Relaxed crystal structures

Hg2SnF4 (I4/mmm), relaxed in r2SCAN:
{"group": "I4/mmm", "cell": {"a": 4.154, "c": 18.911}, "sites": [["Hg", "4e", 0, 0, 0.2478], ["Sn", "2a", 0, 0, 0], ["F", "4c", 0, 0.5, 0], ["F", "4e", 0, 0, 0.1025]]}

Bi2HgSn2F4 (P-3m1), relaxed in r2SCAN:
{"group": "P-3m1", "cell": {"a": 4.06, "c": 14.705}, "sites": [["Bi", "2d", "1/3", "2/3", 0.0617], ["F", "2c", 0, 0, 0.2363], ["Sn", "2d", "2/3", "1/3", 0.2911], ["F", "2d", "1/3", "2/3", 0.3398], ["Hg", "1b", 0, 0, 0.5]]}

HgSnBiSb (P-3m1), relaxed in r2SCAN:
{"group": "P-3m1", "cell": {"a": 4.387, "c": 16.827}, "sites": [["Bi", "2d", "1/3", "2/3", 0.0502], ["Hg", "2c", 0, 0, 0.1882], ["Sb", "2d", "2/3", "1/3", 0.3338], ["Sn", "2c", 0, 0, 0.4145]]}

Bi2HgSn2F4 (I4/mmm), relaxed in r2SCAN:
{"group": "I4/mmm", "cell": {"a": 4.46, "c": 22.622}, "sites": [["Hg", "2a", 0, 0, 0], ["Sn", "4e", 0, 0, 0.1209], ["F", "8g", 0, 0.5, 0.1189], ["Bi", "4e", 0, 0, 0.2507]]}

BiHgSn2F4 (P-1), relaxed in r2SCAN:
{"group": "P-1", "cell": {"a": 4.416, "b": 4.363, "c": 21.445, "alpha": 89.79, "beta": 90.19, "gamma": 121.5}, "sites": [["Bi", "2i", 0.334, 0.6637, 0.0395], ["F", "2i", -0.0307, -0.0225, 0.1837], ["Sn", "2i", 0.7656, 0.4218, 0.186], ["F", "2i", 0.2763, 0.6392, 0.2335], ["F", "2i", 0.6375, 0.3742, 0.2834], ["Sn", "2i", 0.359, 0.5942, 0.3306], ["F", "2i", 0.9773, 1.031, 0.3274], ["Hg", "2i", 0.6682, 0.3376, 0.4528]]}

BiHgSn2F4 (P-1), no spin, relaxed in r2SCAN:
{"group": "P-1", "cell": {"a": 4.419, "b": 4.359, "c": 21.906, "alpha": 78.19, "beta": 96.11, "gamma": 121.47}, "sites": [["Bi", "2i", 0.1667, 0.3766, -0.0395], ["F", "2i", 0.4678, 0.7941, 0.1837], ["Sn", "2i", 0.2649, 0.2355, 0.1859], ["F", "2i", 0.7747, 0.4054, 0.2335], ["F", "2i", 0.1355, 1.0896, 0.2833], ["Sn", "2i", 0.8567, 0.2619, 0.3305], ["F", "2i", 0.4757, 0.702, 0.3274], ["Hg", "2i", 0.1692, 0.886, 0.4528]]}

Bi2HgSnF5 (P-1), relaxed in r2SCAN:
{"group": "P-1", "cell": {"a": 4.227, "b": 4.29, "c": 23.575, "alpha": 90.8, "beta": 88.19, "gamma": 120.2}, "sites": [["Bi", "2i", 0.6581, 0.3313, 0.0367], ["F", "2i", 1.0076, 1.0149, 0.1428], ["Bi", "2i", 0.5318, 0.7863, 0.1966], ["F", "2i", 0.7137, 0.3724, 0.2036], ["F", "2i", 0.0098, 0.0178, 0.2508], ["F", "2i", 0.3582, 0.7218, 0.2932], ["Sn", "2i", 0.0721, 0.9433, 0.3398], ["F", "2i", 0.6894, 0.3657, 0.3376], ["Hg", "2i", 0.3471, 0.669, 0.4542]]}

Bi2HgSnF5 (P-1), no spin, relaxed in r2SCAN:
{"group": "P-1", "cell": {"a": 4.246, "b": 4.306, "c": 23.566, "alpha": 89.06, "beta": 91.99, "gamma": 120.39}, "sites": [["Bi", "2i", 0.6719, 0.3325, 0.0367], ["Sn", "2i", 0.4066, 0.6114, 0.1733], ["F", "2i", 0.0225, 0.0368, 0.1769], ["F", "2i", 0.6934, 0.3908, 0.219], ["F", "2i", 0.3476, 0.6857, 0.2617], ["F", "2i", 0.05, 0.038, 0.3119], ["Bi", "2i", 0.8673, 0.4505, 0.3161], ["F", "2i", 0.3454, 0.6826, 0.3697], ["Hg", "2i", 0.6458, 0.3263, 0.4581]]}

Bi2HgSnF5 (P-1), relaxed in r2SCAN:
{"group": "P-1", "cell": {"a": 4.319, "b": 4.304, "c": 22.855, "alpha": 90.8, "beta": 89.2, "gamma": 121.41}, "sites": [["Bi", "2i", 0.6638, 0.337, 0.0381], ["Hg", "2i", 0.3257, 0.6707, 0.1591], ["Sn", "2i", 0.6101, 0.4016, 0.2749], ["F", "2i", 0.0138, 0.982, 0.2824], ["F", "2i", 0.3494, 0.6402, 0.3201], ["F", "2i", 0.6892, 0.3463, 0.3663], ["F", "2i", 0.9931, 0.0085, 0.4222], ["Bi", "2i", 0.1959, 0.6122, 0.4209], ["F", "2i", 0.6918, 0.3492, 0.476]]}
